Relaxed structures: ZrS2 on CdPSe3

In the stack, the two sheets are strained by up to about 3% to share a cell.

The stack (Cd8P8S26Se24Zr13), relaxed in r2SCAN+rVV10:
79
Lattice="13.1555 0 0 -6.5778 11.393 0 0 0 23.824" pbc="T T F"
Se -1.017 1.962 7.009
Se 5.561 1.962 7.009
Se 2.097 3.835 7.011
Se 8.676 3.833 7.009
Se -1.082 5.598 7.009
Se 5.497 5.596 7.009
Se -4.304 7.658 7.01
Se 2.27 7.657 7.008
Se -1.188 9.531 7.008
Se 5.387 9.532 7.009
Se -4.37 11.292 7.008
Se 2.208 11.292 7.011
P -0.002 3.799 7.647
P 6.578 3.797 7.647
P -3.286 9.495 7.644
P 3.289 9.492 7.646
Cd 3.289 1.899 8.711
Cd 9.866 1.9 8.714
Cd 0.001 7.595 8.714
Cd 6.577 7.593 8.71
Cd -0.001 0.001 8.832
Cd 6.58 0.001 8.834
Cd -3.289 5.695 8.834
Cd 3.289 5.696 8.834
P -0.005 3.801 9.904
P 6.578 3.796 9.906
P -3.284 9.497 9.899
P 3.289 9.49 9.903
Se 1.074 2 10.535
Se 7.656 1.994 10.546
Se -2.106 3.76 10.541
Se 4.476 3.767 10.542
Se 1.014 5.635 10.548
Se 7.604 5.632 10.537
Se -2.199 7.701 10.541
Se 4.375 7.686 10.532
Se -5.384 9.457 10.526
Se 1.192 9.452 10.546
Se -2.272 11.342 10.528
Se 4.305 11.324 10.541
S 11.447 0.761 13.929
S 1.833 1.627 13.934
S 5.372 2.504 13.923
S 8.913 3.385 13.922
S -0.695 4.262 13.923
S 2.84 5.136 13.918
S 6.376 6.016 13.928
S -3.237 6.888 13.926
S 0.307 7.764 13.916
S 3.847 8.65 13.932
S 7.388 9.519 13.944
S -2.22 10.387 13.933
S 1.324 11.273 13.92
Zr 0.311 0.171 15.388
Zr 3.853 1.045 15.384
Zr 7.394 1.922 15.381
Zr 10.937 2.8 15.382
Zr 1.322 3.676 15.381
Zr 4.862 4.551 15.378
Zr 8.405 5.427 15.383
Zr -1.209 6.306 15.379
Zr 2.331 7.181 15.379
Zr 5.874 8.057 15.388
Zr -3.737 8.933 15.386
Zr -0.194 9.809 15.38
Zr 3.347 10.689 15.384
S 5.879 0.46 16.838
S 9.418 1.342 16.838
S -0.195 2.217 16.839
S 3.349 3.092 16.837
S 6.886 3.967 16.834
S -2.725 4.843 16.836
S 0.816 5.722 16.837
S 4.354 6.596 16.837
S 7.899 7.471 16.839
S -1.71 8.347 16.838
S 1.825 9.225 16.837
S 5.366 10.105 16.841
S -4.243 10.979 16.84
